Relaxed structures from a DFT study of these cases:
- B on Si's site with added H near the interface of amorphous SiO2 on amorphous InGaZnO4 (model 2)
- B on Si's site near the interface of amorphous SiO2 on amorphous InGaZnO4 (model 2)

They can include metastable forms and reference structures, such as a clean host or a free molecule. Learned potentials proposed many of the starting structures, and made any amorphous part.

A periodic cell (BGa20HIn20O150Si34Zn20), relaxed in r2SCAN:
246
Lattice="11 0 0 0 11 0 0 0 26.7144" pbc="T T T"
In 8.38 5.728 0.017
In 0.025 9.045 0.062
O 3.56 9.062 0.149
Zn 9.047 1.168 0.227
O 7.009 1.418 0.158
O 7.264 3.921 0.516
Zn 10.752 3.522 0.609
O 6.711 6.868 0.721
O 6.869 9.457 0.888
Zn 5.929 0.124 0.973
O 9.784 10.568 0.986
Ga 2.578 10.534 1.104
Zn 2.693 7.582 1.248
O 9.79 7.859 1.328
Zn 2.373 2.58 1.725
O 3.992 6.264 1.707
O 4.267 0.046 1.796
O 9.558 2.425 1.77
O 1.485 9.192 1.818
O 1.034 4.1 2.01
O 1.667 0.869 2.15
O 9.083 5.354 2.055
Zn 10.745 6.558 2.326
In 8.541 9.258 2.279
Zn 10.602 0.758 2.431
In 7.926 3.462 2.58
In 5.754 6.688 2.6
O 1.516 6.855 2.945
O 3.535 3.342 2.993
In 2.869 5.275 3.201
O 6.636 2.037 3.37
O 7.498 7.667 3.449
Ga 4.598 10.276 3.473
O 8.966 10.866 3.533
Ga 1.664 8.61 3.643
O 6.782 5.099 3.652
O 3.571 8.769 3.723
In 0.097 3.643 3.807
Ga 8.529 6.015 3.811
O 6.402 10.215 3.758
Zn 4.85 2.416 4.018
O 0.188 1.665 4.222
Zn 1.959 0.864 4.258
Ga 7.396 0.702 4.431
O 9.175 4.112 4.393
O 4.461 6.284 4.449
O 10.103 6.758 4.415
O 3.908 0.643 4.498
O 0.956 10.043 4.615
Zn 10.11 0.136 5.136
O 1.575 4.691 5.065
Zn 6.919 8.704 5.117
Ga 5.771 5.183 5.339
Ga 3.747 7.74 5.485
O 8.665 1.409 5.646
O 4.62 3.67 5.592
O 1.825 7.809 5.555
O 5.061 9.045 5.972
Ga 2.807 3.653 6.085
In 0.269 6.384 6.127
O 6.665 6.8 6.146
O 8.358 9.608 6.063
O 6.213 1.007 6.245
O 2.368 1.849 6.197
In 9.045 3.329 6.413
O 7.062 4.297 6.447
In 4.356 0.085 6.518
Ga 1.122 9.531 6.46
O 0.009 0.025 6.911
O 9.553 5.406 7.148
O 4.007 6.731 7.101
Zn 7.912 0.48 7.284
Ga 0.9 1.566 7.335
Zn 6.172 2.736 7.279
O 2.724 9.915 7.267
O 10.928 3.126 7.352
Ga 7.738 5.879 7.358
O 10.905 8.374 7.448
Zn 5.585 7.828 7.529
Ga 9.096 8.904 7.549
O 2.864 4.131 7.847
O 8.059 2.364 8.131
O 1.109 6.162 8.193
Ga 2.989 5.938 8.379
O 8.194 7.527 8.398
O 4.453 0.662 8.591
Zn 0.017 4.575 8.677
O 8.456 10.227 8.74
Zn 3.405 2.524 8.809
O 1.717 1.484 8.978
O 5.486 3.085 9.054
O 7.128 5.406 9.107
O 5.42 8.837 9.086
In 3.495 9.801 9.208
Ga 0.683 7.878 9.256
O 2.613 7.799 9.623
Ga 8.617 2.763 9.821
O 4.017 5.614 9.95
Ga 8.705 6.269 9.86
Zn 9.97 10.669 9.948
O 10.028 1.611 10.008
Ga 5.655 4.679 9.96
O 0.629 9.652 10.031
O 9.472 4.475 10.13
O 10.324 7.153 10.238
In 7.154 9.055 10.176
Ga 0.755 2.134 10.37
In 5.258 1.356 10.475
O 1.114 3.972 10.634
O 3.659 2.671 10.793
O 3.512 10.711 11.101
O 7.437 2.158 11.161
Ga 3.595 7.17 11.178
O 7.864 7.23 11.233
O 6.162 10.634 11.335
O 8.828 9.856 11.431
Ga 2.836 4.128 11.479
O 5.939 4.73 11.799
Zn 10.704 4.845 11.803
O 0.863 1.212 11.914
O 5.243 7.797 11.854
In 1.562 10.245 11.853
O 2.815 5.859 12.259
In 9.575 8.065 12.346
O 2.699 8.486 12.416
In 7.745 0.437 12.461
In 4.569 9.65 12.618
Zn 6.926 3.362 12.759
In 6.656 6.424 12.807
O 10.741 6.433 12.836
O 2.773 3.506 13.243
Zn 1.39 7.239 13.227
O 0.172 9.204 13.344
O 10.608 3.569 13.361
O 6.283 1.744 13.555
O 8.156 4.577 13.632
In 1.229 2.142 13.706
O 8.119 7.484 13.946
O 1.864 0.036 13.993
O 8.239 10.606 14.194
In 3.346 5.163 14.269
O 5.224 10.49 14.302
Si 9.444 3.98 14.443
O 5.194 6.258 14.441
Si 0.755 10.063 14.635
Si 5.501 0.989 14.787
O 4.091 1.751 15.097
O 8.936 2.573 15.14
O 2.049 6.601 15.055
O 10.602 10.955 15.338
Si 9.05 10.49 15.546
O 1.599 2.713 15.611
Si 8.047 7.754 15.553
O 3.926 8.301 15.618
O 10.047 4.865 15.696
Si 5.176 7.288 15.737
O 1.367 9.05 15.73
H 9.511 2.262 15.848
O 6.5 8.165 15.846
Si 2.408 7.869 16.02
O 9.077 8.915 15.971
Si 3.1 2.533 16.083
O 6.308 1.105 16.193
O 3.804 4.089 16.186
O 8.287 6.498 16.539
O 8.489 0.336 16.802
B 7.396 1.127 17.004
O 4.925 6.322 17.014
Si 9.388 5.438 17.069
Si 4.724 4.773 17.392
O 6.134 4.045 17.479
O 3.071 1.901 17.554
O 2.391 7.542 17.585
O 8.681 4.253 17.912
O 7.448 1.92 18.125
O 10.405 6.172 18.109
O 0.684 0.767 18.392
Si 7.345 3.495 18.411
Si 1.986 1.735 18.729
O 3.918 4.611 18.761
O 1.399 3.161 19.213
Si 2.498 7.867 19.159
O 9.862 9.739 19.276
O 2.93 9.39 19.47
Si 10.822 0.036 19.572
Si 10.771 6.496 19.668
O 1.069 7.451 19.765
O 2.895 1.032 19.873
O 3.615 6.961 19.868
O 7.098 3.787 19.98
Si 3.822 5.404 20.177
O 9.881 1.108 20.365
O 0.053 5.08 20.431
O 9.637 7.386 20.43
Si 2.545 10.585 20.5
Si 1.221 3.962 20.611
Si 9.274 8.956 20.616
O 0.948 10.536 20.639
O 2.596 4.739 20.982
O 5.196 5.32 20.974
O 7.685 9.037 20.982
Si 6.456 4.394 21.34
O 0.974 2.834 21.75
Si 9.394 0.558 21.823
O 9.82 9.944 21.849
O 3.207 10.502 21.942
O 7.775 0.512 21.96
O 7.485 5.325 22.137
O 5.88 3.182 22.241
O 5.649 9.855 22.342
Si 7.24 9.981 22.257
O 10.062 1.491 22.956
Si 4.388 10.593 23.017
Si 0.488 2.246 23.17
O 8.817 7.348 23.324
O 4.856 1.08 23.418
O 9.707 4.966 23.366
Si 8.311 5.799 23.445
Si 5.318 2.604 23.618
O 7.846 9.664 23.737
O 1.41 1.196 24.019
O 3.979 3.369 24.188
O 0.541 3.468 24.215
O 0.996 5.998 24.296
O 3.854 9.876 24.35
Si 8.89 8.587 24.37
Si 10.837 4.881 24.489
O 6.476 2.777 24.75
O 7.574 5.536 24.831
O 3.274 7.317 24.843
O 10.323 9.099 24.834
Si 2.096 6.362 25.424
O 5.623 8.359 25.448
Si 4.03 8.654 25.379
Si 1.23 1.262 25.648
Si 3.49 3.51 25.721
O 8.192 8.063 25.777
O 2.781 4.942 25.951
O 10.254 4.899 26.025
O 10.813 1.839 26.183
O 2.408 2.348 26.248
O 1.552 10.803 26.263
Si 6.388 2.87 26.37
Si 6.776 8.222 26.543
O 1.334 7.145 26.615
O 4.785 3.152 26.674

A periodic cell (BGa20HIn20O150Si34Zn20), relaxed in r2SCAN:
246
Lattice="11 0 0 0 11 0 0 0 26.7144" pbc="T T T"
O 6.997 1.429 0.149
In 8.387 5.76 0.059
In 0.007 9.04 0.078
Zn 9.04 1.161 0.227
O 3.537 9.066 0.153
O 7.264 3.93 0.512
Zn 10.731 3.522 0.61
O 6.706 6.892 0.733
O 6.818 9.475 0.909
Zn 5.912 0.163 1.003
O 9.758 10.556 0.998
Ga 2.555 10.535 1.108
Zn 2.669 7.577 1.241
O 9.751 7.83 1.316
Zn 2.359 2.567 1.711
O 3.958 6.251 1.689
O 4.238 0.055 1.803
O 9.541 2.417 1.78
O 1.452 9.188 1.811
O 1.015 4.085 2.014
O 9.063 5.335 2.079
O 1.633 0.867 2.154
In 8.502 9.236 2.277
Zn 10.568 0.739 2.444
Zn 10.702 6.549 2.353
In 7.889 3.438 2.577
In 5.719 6.668 2.59
O 3.542 3.344 2.945
O 1.482 6.843 2.938
In 2.833 5.254 3.187
O 6.593 2.006 3.357
O 7.461 7.647 3.457
Ga 4.551 10.269 3.476
O 8.924 10.835 3.541
O 6.74 5.072 3.64
Ga 1.614 8.597 3.638
O 3.518 8.764 3.715
In 0.05 3.619 3.794
Ga 8.48 5.987 3.828
O 6.353 10.196 3.763
Zn 4.807 2.404 4.014
O 0.148 1.645 4.241
Zn 1.906 0.839 4.265
Ga 7.347 0.676 4.432
O 9.13 4.074 4.397
O 4.423 6.269 4.418
O 10.058 6.733 4.421
O 3.847 0.639 4.494
O 0.898 10.023 4.612
Zn 10.068 0.111 5.149
O 1.528 4.649 5.07
Zn 6.865 8.685 5.118
Ga 5.713 5.152 5.327
Ga 3.697 7.725 5.458
O 1.768 7.787 5.545
O 4.548 3.653 5.589
O 8.61 1.357 5.655
O 5.009 9.025 5.967
Ga 2.748 3.625 6.126
In 0.224 6.342 6.123
O 6.623 6.745 6.13
O 8.287 9.579 6.097
O 6.152 0.98 6.238
O 2.336 1.81 6.274
In 9.004 3.264 6.413
O 7.016 4.238 6.413
In 4.281 0.086 6.516
Ga 1.061 9.489 6.458
O 10.96 10.983 6.927
O 3.948 6.688 7.037
O 9.518 5.326 7.128
Zn 7.833 0.406 7.292
Zn 6.119 2.703 7.271
Ga 7.7 5.808 7.335
O 2.663 9.895 7.256
Ga 0.861 1.501 7.405
O 10.861 3.039 7.407
O 10.838 8.33 7.442
Zn 5.54 7.763 7.497
Ga 9.017 8.848 7.58
O 2.785 4.12 7.887
O 8.008 2.291 8.137
O 1.034 6.102 8.18
Ga 2.938 5.955 8.359
O 8.16 7.421 8.37
O 4.381 0.635 8.589
Zn 10.952 4.521 8.669
O 8.337 10.14 8.782
Zn 3.306 2.514 8.866
O 5.377 3.077 9.011
O 1.627 1.45 9.083
O 7.146 5.265 9.082
O 5.378 8.762 9.055
Ga 0.622 7.826 9.227
In 3.49 9.726 9.17
O 2.534 7.751 9.546
Ga 8.547 2.722 9.823
O 4.116 5.743 9.821
Ga 8.668 6.192 9.832
Ga 5.616 4.653 9.943
O 0.462 9.588 10.035
Zn 9.799 10.593 10.009
O 9.91 1.527 10.161
O 9.449 4.402 10.156
O 10.284 7.086 10.235
In 7 8.97 10.294
In 5.246 1.355 10.422
Ga 0.642 2.015 10.503
O 3.657 2.651 10.848
O 1.004 3.833 10.817
O 7.307 2.184 11.125
Ga 3.637 7.078 11.126
O 3.427 10.607 11.05
O 7.84 7.14 11.205
O 6.064 10.643 11.317
O 8.693 9.77 11.519
Ga 2.696 3.921 11.657
O 5.888 4.749 11.776
O 5.247 7.848 11.848
In 1.501 10.139 11.758
Zn 10.556 4.7 11.905
O 0.848 1.132 12.087
O 2.928 5.692 12.24
In 9.607 7.978 12.256
O 2.639 8.277 12.274
In 7.621 0.427 12.443
Zn 6.869 3.387 12.733
In 4.337 9.623 12.698
O 10.713 6.325 12.849
In 6.652 6.436 12.803
Zn 1.403 7.061 13.178
O 0.21 9.075 13.318
O 2.546 3.423 13.428
O 6.166 1.801 13.538
O 10.329 3.555 13.622
O 7.988 4.73 13.647
O 8.982 0.878 13.827
O 2.316 10.526 13.799
In 0.885 2.116 13.883
O 8.104 7.687 13.858
O 5.475 10.411 14.167
In 3.418 5.085 14.264
O 5.227 6.242 14.42
Si 1.026 9.88 14.504
Si 9.178 4.163 14.627
Si 5.493 0.923 14.729
O 0.056 0.077 15.046
O 4.03 1.51 15.137
O 2.12 6.515 15.064
Si 9.405 0.168 15.186
Si 8.103 8.244 15.381
O 8.688 9.74 15.382
O 8.468 3.054 15.581
O 1.562 2.51 15.735
O 9.837 5.177 15.737
Si 5.252 7.219 15.747
O 3.982 8.226 15.681
O 1.379 8.925 15.756
O 6.559 8.12 15.886
O 6.45 1 16.052
Si 3.099 2.399 16.093
O 3.866 3.943 16.131
Si 2.457 7.768 16.054
O 9.213 1.019 16.544
O 8.968 7.457 16.485
B 8.649 2.25 16.672
H 6.278 0.372 16.758
O 5.053 6.17 16.967
Si 9.386 6.01 17.055
Si 4.702 4.654 17.394
O 3.146 1.886 17.615
O 2.442 7.478 17.629
O 6.019 3.815 17.718
O 8.144 5.311 17.837
O 8.344 2.661 17.941
O 10.539 6.233 18.17
O 0.742 0.743 18.402
Si 7.487 3.944 18.409
O 3.742 4.675 18.668
Si 2.021 1.728 18.76
O 1.411 3.147 19.235
Si 2.559 7.872 19.192
O 9.869 9.745 19.281
O 2.995 9.405 19.458
Si 10.857 0.025 19.571
Si 10.851 6.535 19.738
O 2.91 1.036 19.93
O 3.674 6.975 19.913
O 1.144 7.492 19.851
O 7.37 3.933 20.024
Si 3.824 5.393 20.126
O 9.935 1.113 20.362
O 0.107 5.1 20.471
O 9.694 7.406 20.485
Si 2.57 10.57 20.515
Si 1.257 3.96 20.629
Si 9.3 8.971 20.638
O 0.972 10.485 20.63
O 5.255 5.236 20.786
O 2.643 4.725 20.994
O 7.708 9.04 20.992
Si 6.539 4.447 21.325
Si 9.407 0.581 21.81
O 0.997 2.841 21.768
O 7.785 0.53 21.914
O 9.836 9.969 21.861
O 3.211 10.462 21.965
O 5.962 3.224 22.217
O 7.409 5.464 22.199
Si 7.253 10.006 22.247
O 5.663 9.868 22.333
O 10.049 1.52 22.952
Si 4.41 10.616 23.015
Si 0.478 2.264 23.177
O 4.879 1.121 23.341
O 9.655 4.991 23.387
O 8.832 7.403 23.366
Si 8.287 5.871 23.492
Si 5.354 2.637 23.58
O 7.852 9.726 23.736
O 1.399 1.215 24.022
O 4.006 3.39 24.153
O 0.507 3.49 24.216
O 0.962 6.019 24.281
Si 8.885 8.654 24.396
O 3.902 9.944 24.383
Si 10.805 4.902 24.493
O 6.496 2.793 24.732
O 3.23 7.376 24.804
O 7.561 5.61 24.883
O 10.319 9.165 24.854
Si 2.079 6.39 25.392
Si 4.014 8.683 25.379
O 5.597 8.344 25.455
Si 1.228 1.279 25.65
Si 3.497 3.534 25.684
O 8.174 8.148 25.797
O 2.791 4.972 25.892
O 10.243 4.914 26.037
O 10.808 1.845 26.19
O 2.406 2.379 26.226
O 1.553 10.822 26.264
Si 6.391 2.887 26.352
O 4.788 3.175 26.641
O 1.319 7.152 26.599
Si 6.75 8.246 26.553

A periodic cell (BGa20HIn20O150Si34Zn20), relaxed in r2SCAN:
246
Lattice="11 0 0 0 11 0 0 0 26.7144" pbc="T T T"
In 8.438 5.822 0.14
In 10.988 9.032 0.061
Zn 9.026 1.153 0.243
O 6.991 1.465 0.175
O 3.503 9.049 0.151
Zn 10.728 3.507 0.618
O 7.245 3.973 0.551
O 6.721 6.935 0.751
O 6.77 9.502 0.924
Zn 5.901 0.209 1.035
O 9.739 10.532 0.997
Ga 2.533 10.516 1.109
Zn 2.649 7.554 1.236
O 9.707 7.776 1.262
Zn 2.354 2.537 1.728
O 3.951 6.236 1.68
O 4.214 0.048 1.802
O 9.537 2.405 1.794
O 1.42 9.171 1.81
O 1.022 4.061 2.016
O 9.091 5.316 2.119
O 1.614 0.843 2.16
In 8.473 9.22 2.26
Zn 10.694 6.567 2.374
Zn 10.556 0.716 2.456
In 7.884 3.429 2.588
In 5.714 6.653 2.584
O 3.544 3.323 2.947
O 1.482 6.83 2.934
In 2.83 5.234 3.179
O 6.588 1.984 3.345
O 7.465 7.633 3.454
Ga 4.547 10.256 3.469
O 8.924 10.809 3.532
O 6.743 5.061 3.64
Ga 1.616 8.586 3.639
O 3.518 8.748 3.7
In 0.046 3.602 3.789
O 6.35 10.184 3.755
Ga 8.48 5.976 3.852
Zn 4.806 2.386 4.022
O 0.145 1.631 4.25
Zn 1.904 0.829 4.278
Ga 7.348 0.659 4.426
O 9.134 4.066 4.408
O 4.428 6.253 4.406
O 10.057 6.741 4.428
O 3.846 0.621 4.497
O 0.902 10.01 4.617
O 1.529 4.637 5.066
Zn 6.872 8.674 5.109
Zn 10.066 0.08 5.152
Ga 5.714 5.138 5.327
Ga 3.704 7.708 5.447
O 1.779 7.773 5.537
O 8.618 1.343 5.638
O 4.549 3.64 5.587
O 5.016 9.006 5.954
Ga 2.748 3.615 6.126
In 0.236 6.33 6.121
O 6.638 6.729 6.117
O 8.312 9.558 6.071
O 6.162 0.961 6.227
O 2.34 1.798 6.272
In 9.02 3.248 6.409
O 7.022 4.223 6.403
In 4.292 0.066 6.516
Ga 1.076 9.478 6.462
O 10.971 10.969 6.931
O 3.962 6.658 7.018
O 9.532 5.315 7.121
Zn 7.849 0.392 7.277
Zn 6.135 2.685 7.263
Ga 7.715 5.792 7.324
O 2.679 9.873 7.259
Ga 0.871 1.486 7.411
O 10.874 3.026 7.41
O 10.856 8.313 7.434
Zn 5.547 7.739 7.479
Ga 9.036 8.83 7.557
O 2.785 4.11 7.887
O 8.033 2.276 8.113
O 1.054 6.092 8.175
Ga 2.958 5.946 8.357
O 8.178 7.41 8.362
O 4.399 0.613 8.584
Zn 10.989 4.505 8.671
O 8.367 10.133 8.748
Zn 3.324 2.503 8.856
O 5.382 3.06 8.994
O 5.395 8.724 9.042
O 1.648 1.439 9.083
O 7.174 5.238 9.066
Ga 0.651 7.811 9.22
In 3.519 9.708 9.175
O 2.562 7.735 9.543
Ga 8.596 2.7 9.788
O 4.14 5.737 9.811
Ga 8.701 6.164 9.814
Ga 5.634 4.638 9.917
O 0.513 9.573 10.018
Zn 9.844 10.567 9.972
O 9.485 4.38 10.142
O 9.95 1.501 10.156
O 10.316 7.064 10.227
In 7.042 8.927 10.247
In 5.248 1.336 10.43
Ga 0.68 1.994 10.52
O 3.664 2.638 10.837
O 1.023 3.811 10.852
O 7.341 2.163 11.058
Ga 3.678 7.068 11.13
O 3.478 10.591 11.061
O 7.867 7.109 11.176
O 6.093 10.601 11.258
O 8.736 9.714 11.452
Ga 2.726 3.91 11.665
O 5.883 4.742 11.748
In 1.55 10.114 11.749
Zn 10.551 4.661 11.932
O 5.279 7.843 11.862
O 0.907 1.105 12.098
In 9.651 7.945 12.235
In 7.653 0.391 12.337
O 2.973 5.678 12.252
O 2.685 8.263 12.278
Zn 6.911 3.385 12.646
In 4.398 9.63 12.733
In 6.68 6.419 12.772
O 10.765 6.297 12.853
Zn 1.462 7.02 13.169
O 0.271 9.07 13.308
O 6.133 1.792 13.358
O 2.605 3.4 13.437
O 8.093 4.754 13.467
O 10.314 3.435 13.631
O 9.072 0.683 13.685
O 8.142 7.656 13.816
O 2.41 10.501 13.802
In 0.949 2.091 13.898
O 5.613 10.436 14.168
In 3.487 5.051 14.276
O 5.299 6.188 14.433
Si 1.114 9.852 14.493
Si 9.116 4.068 14.561
Si 5.644 0.971 14.683
O 0.147 0.055 15.05
Si 9.497 0.051 15.085
O 2.177 6.475 15.072
O 4.208 1.488 15.237
O 8.099 3.042 15.33
Si 8.173 8.161 15.354
O 8.866 9.608 15.387
O 1.681 2.439 15.73
O 4.05 8.176 15.676
O 1.453 8.894 15.742
O 9.767 4.951 15.772
Si 5.326 7.177 15.754
O 6.742 1.181 15.872
B 7.967 1.804 15.885
O 6.63 8.084 15.865
Si 3.208 2.366 16.129
Si 2.522 7.734 16.052
O 9.087 1.083 16.248
O 3.937 3.927 16.167
O 9.002 7.296 16.422
O 5.142 6.14 16.989
Si 9.374 5.867 17.052
Si 4.748 4.642 17.444
O 2.492 7.473 17.632
O 3.193 1.89 17.662
O 6.026 3.77 17.843
O 8.134 5.239 17.884
O 10.543 6.132 18.145
O 8.317 2.603 18.233
O 0.755 0.731 18.388
Si 7.477 3.927 18.567
O 3.753 4.716 18.692
Si 2.027 1.731 18.761
H 8.768 2.108 18.93
O 1.389 3.145 19.221
Si 2.533 7.88 19.195
O 9.883 9.724 19.239
Si 10.862 0.006 19.543
O 2.939 9.418 19.477
Si 10.821 6.5 19.704
O 1.097 7.483 19.8
O 2.888 1.053 19.958
O 3.626 7 19.965
O 7.362 4.062 20.173
Si 3.786 5.417 20.158
O 9.874 1.103 20.275
O 9.652 7.384 20.425
O 0.071 5.085 20.479
Si 2.546 10.589 20.539
Si 1.228 3.949 20.621
Si 9.272 8.952 20.585
O 0.943 10.527 20.656
O 5.186 5.277 20.88
O 7.681 9.031 20.946
O 2.601 4.724 20.997
Si 6.473 4.521 21.443
O 0.971 2.817 21.749
O 7.748 0.532 21.828
Si 9.369 0.571 21.751
O 9.804 9.966 21.799
O 3.187 10.489 21.988
Si 7.223 10.009 22.193
O 5.925 3.242 22.267
O 7.285 5.551 22.348
O 5.635 9.867 22.303
O 10.021 1.499 22.888
Si 4.402 10.614 23.025
Si 0.444 2.245 23.158
O 4.903 1.104 23.386
O 9.594 5.016 23.417
O 8.826 7.448 23.393
Si 5.335 2.634 23.625
Si 8.256 5.933 23.573
O 7.842 9.775 23.682
O 1.359 1.206 24.019
O 3.973 3.366 24.181
O 0.438 3.473 24.188
O 0.936 5.997 24.275
Si 8.865 8.725 24.39
O 3.888 9.925 24.381
Si 10.766 4.892 24.498
O 6.48 2.835 24.769
O 3.203 7.361 24.799
O 10.305 9.232 24.839
O 7.579 5.7 24.99
Si 2.049 6.377 25.388
Si 3.988 8.666 25.38
O 5.568 8.325 25.462
Si 1.202 1.268 25.65
Si 3.47 3.527 25.711
O 8.146 8.274 25.797
O 2.758 4.964 25.903
O 10.242 4.899 26.053
O 10.784 1.834 26.191
O 2.381 2.366 26.233
O 1.535 10.813 26.262
Si 6.379 2.926 26.391
O 1.291 7.149 26.589
Si 6.727 8.28 26.556
O 4.765 3.186 26.671

A periodic cell (BGa20HIn20O150Si34Zn20, charge +1, net moment 1 μB), relaxed in r2SCAN:
246
Lattice="11 0 0 0 11 0 0 0 26.7144" pbc="T T T"
In 8.374 5.716 0.028
In 0.04 9.036 0.105
Zn 9.043 1.181 0.229
O 7.003 1.411 0.16
O 3.557 9.072 0.165
O 7.269 3.905 0.519
Zn 10.742 3.525 0.609
O 6.72 6.867 0.738
O 6.834 9.45 0.919
Zn 5.903 0.124 0.955
Ga 2.578 10.534 1.123
O 9.755 10.583 1.061
Zn 2.693 7.575 1.242
O 9.789 7.874 1.367
Zn 2.365 2.57 1.692
O 3.969 6.237 1.686
O 4.26 0.053 1.822
O 9.56 2.413 1.791
O 1.474 9.195 1.829
O 1.025 4.082 2.017
O 9.078 5.34 2.064
O 1.649 0.869 2.184
Zn 10.722 6.535 2.345
In 8.487 9.215 2.309
Zn 10.592 0.747 2.476
In 7.907 3.434 2.579
In 5.732 6.644 2.585
O 1.501 6.843 2.933
O 3.525 3.325 2.965
In 2.84 5.25 3.183
O 6.614 2.025 3.404
O 7.472 7.636 3.461
Ga 4.596 10.259 3.487
O 9.011 10.849 3.542
O 6.765 5.064 3.636
Ga 1.631 8.589 3.646
O 3.542 8.767 3.726
In 0.077 3.606 3.801
Ga 8.504 5.978 3.82
O 6.414 10.201 3.77
Zn 4.807 2.403 4.01
O 0.144 1.617 4.237
Zn 1.932 0.844 4.31
O 9.152 4.05 4.391
O 4.444 6.255 4.413
O 10.082 6.711 4.417
O 3.889 0.621 4.518
Ga 7.31 0.705 4.504
O 0.889 10.012 4.626
O 1.546 4.649 5.066
Zn 6.909 8.658 5.134
Zn 10.053 0.002 5.196
Ga 5.737 5.144 5.321
Ga 3.729 7.716 5.453
O 1.796 7.782 5.541
O 4.577 3.639 5.601
O 8.658 1.309 5.681
O 5.056 9.016 5.96
O 8.417 9.541 6.015
Ga 2.767 3.63 6.12
In 0.242 6.33 6.13
O 6.642 6.739 6.122
O 6.208 0.968 6.246
O 2.319 1.819 6.226
In 9.036 3.27 6.413
O 7.046 4.231 6.395
In 4.336 0.051 6.53
Ga 1.1 9.465 6.467
O 10.989 10.982 6.915
O 3.972 6.682 7.029
O 9.539 5.323 7.117
Zn 6.124 2.73 7.269
Ga 7.729 5.807 7.325
O 2.695 9.891 7.254
Zn 7.866 0.442 7.362
Ga 0.88 1.511 7.399
O 10.88 3.044 7.412
O 10.873 8.327 7.443
Zn 5.561 7.742 7.508
Ga 9.049 8.839 7.569
O 2.805 4.115 7.881
O 8.017 2.318 8.132
O 1.056 6.093 8.179
O 8.175 7.422 8.349
Ga 2.959 5.957 8.358
O 4.408 0.642 8.578
Zn 0.005 4.505 8.712
O 8.359 10.138 8.746
Zn 3.332 2.518 8.867
O 5.394 3.08 9.011
O 5.399 8.786 9.032
O 1.658 1.445 9.065
O 7.163 5.267 9.065
Ga 0.643 7.824 9.233
In 3.504 9.73 9.182
O 2.553 7.751 9.537
Ga 8.567 2.721 9.833
O 4.144 5.753 9.81
Ga 8.684 6.189 9.825
Ga 5.641 4.66 9.944
O 0.476 9.591 10.024
Zn 9.797 10.58 10.021
O 9.936 1.518 10.11
O 9.461 4.399 10.158
O 10.293 7.089 10.222
In 6.976 8.943 10.332
In 5.261 1.358 10.437
Ga 0.663 2.002 10.489
O 3.668 2.655 10.839
O 1.015 3.831 10.779
O 7.326 2.171 11.121
Ga 3.658 7.074 11.128
O 3.437 10.613 11.052
O 7.852 7.123 11.201
O 6.066 10.643 11.313
O 8.687 9.759 11.506
Ga 2.7 3.923 11.649
O 5.914 4.746 11.769
O 5.273 7.862 11.831
In 1.508 10.136 11.754
Zn 10.566 4.685 11.912
O 0.856 1.132 12.077
O 2.95 5.688 12.232
In 9.618 7.971 12.258
O 2.656 8.272 12.265
In 7.605 0.407 12.469
Zn 6.896 3.385 12.733
In 4.33 9.622 12.718
O 10.736 6.322 12.829
In 6.671 6.426 12.814
Zn 1.421 7.056 13.183
O 0.224 9.073 13.303
O 2.539 3.42 13.412
O 6.162 1.813 13.53
O 10.34 3.552 13.615
O 8.007 4.731 13.644
O 8.99 0.871 13.819
O 2.333 10.514 13.789
In 0.889 2.108 13.884
O 8.12 7.685 13.852
O 5.509 10.423 14.146
In 3.423 5.069 14.27
O 5.23 6.238 14.407
Si 1.039 9.874 14.497
Si 9.194 4.163 14.63
Si 5.501 0.933 14.728
O 0.071 0.079 15.026
O 4.033 1.499 15.139
O 2.131 6.511 15.056
Si 9.418 0.164 15.181
Si 8.116 8.239 15.379
O 8.705 9.734 15.373
O 8.486 3.049 15.575
O 1.571 2.51 15.729
O 9.855 5.177 15.735
Si 5.259 7.214 15.738
O 3.99 8.224 15.665
O 1.386 8.918 15.745
O 6.568 8.114 15.869
O 6.466 1.012 16.043
Si 3.104 2.389 16.101
O 3.873 3.933 16.131
Si 2.467 7.765 16.051
O 9.231 1.015 16.538
O 8.977 7.451 16.482
B 8.665 2.245 16.67
H 6.268 0.425 16.777
O 5.056 6.164 16.954
Si 9.398 6.006 17.057
Si 4.713 4.648 17.392
O 3.148 1.874 17.619
O 2.454 7.48 17.624
O 6.031 3.808 17.706
O 8.153 5.303 17.829
O 8.354 2.653 17.936
O 10.546 6.23 18.176
O 0.747 0.738 18.416
Si 7.497 3.937 18.403
O 3.761 4.668 18.671
Si 2.028 1.72 18.771
O 1.422 3.142 19.243
Si 2.57 7.87 19.191
O 9.875 9.74 19.299
O 3.002 9.402 19.46
Si 10.864 0.02 19.586
Si 10.862 6.53 19.744
O 1.155 7.487 19.848
O 2.92 1.03 19.941
O 3.686 6.972 19.907
O 7.374 3.929 20.017
Si 3.837 5.391 20.127
O 9.941 1.105 20.383
O 0.12 5.097 20.478
O 9.709 7.398 20.5
Si 2.577 10.563 20.523
Si 1.271 3.958 20.634
O 0.981 10.48 20.644
Si 9.313 8.962 20.656
O 5.267 5.241 20.795
O 2.658 4.723 20.997
O 7.721 9.026 21.016
Si 6.556 4.455 21.32
Si 9.42 0.571 21.831
O 1.013 2.842 21.78
O 7.798 0.518 21.949
O 9.848 9.958 21.885
O 3.218 10.449 21.975
O 5.986 3.24 22.232
O 7.441 5.479 22.176
Si 7.264 9.993 22.266
O 5.673 9.86 22.351
O 10.067 1.513 22.97
Si 4.419 10.614 23.017
Si 0.495 2.258 23.184
O 4.883 1.124 23.332
O 9.669 4.966 23.39
O 8.891 7.389 23.397
Si 8.31 5.863 23.479
Si 5.363 2.636 23.577
O 7.851 9.697 23.761
O 1.413 1.206 24.036
O 4.015 3.387 24.162
O 0.53 3.479 24.235
O 0.968 6.019 24.293
Si 8.899 8.646 24.417
O 3.919 9.953 24.399
Si 10.819 4.891 24.493
O 6.499 2.774 24.742
O 3.237 7.379 24.822
O 7.556 5.595 24.857
O 10.311 9.207 24.906
Si 2.087 6.387 25.401
Si 4.029 8.686 25.384
O 5.611 8.336 25.468
Si 1.232 1.273 25.658
Si 3.503 3.531 25.689
O 8.197 8.112 25.817
O 2.796 4.969 25.905
O 10.249 4.907 26.039
O 10.81 1.835 26.206
O 2.409 2.376 26.244
O 1.552 10.822 26.295
Si 6.388 2.866 26.357
O 1.329 7.152 26.613
Si 6.766 8.22 26.557
O 4.789 3.162 26.655
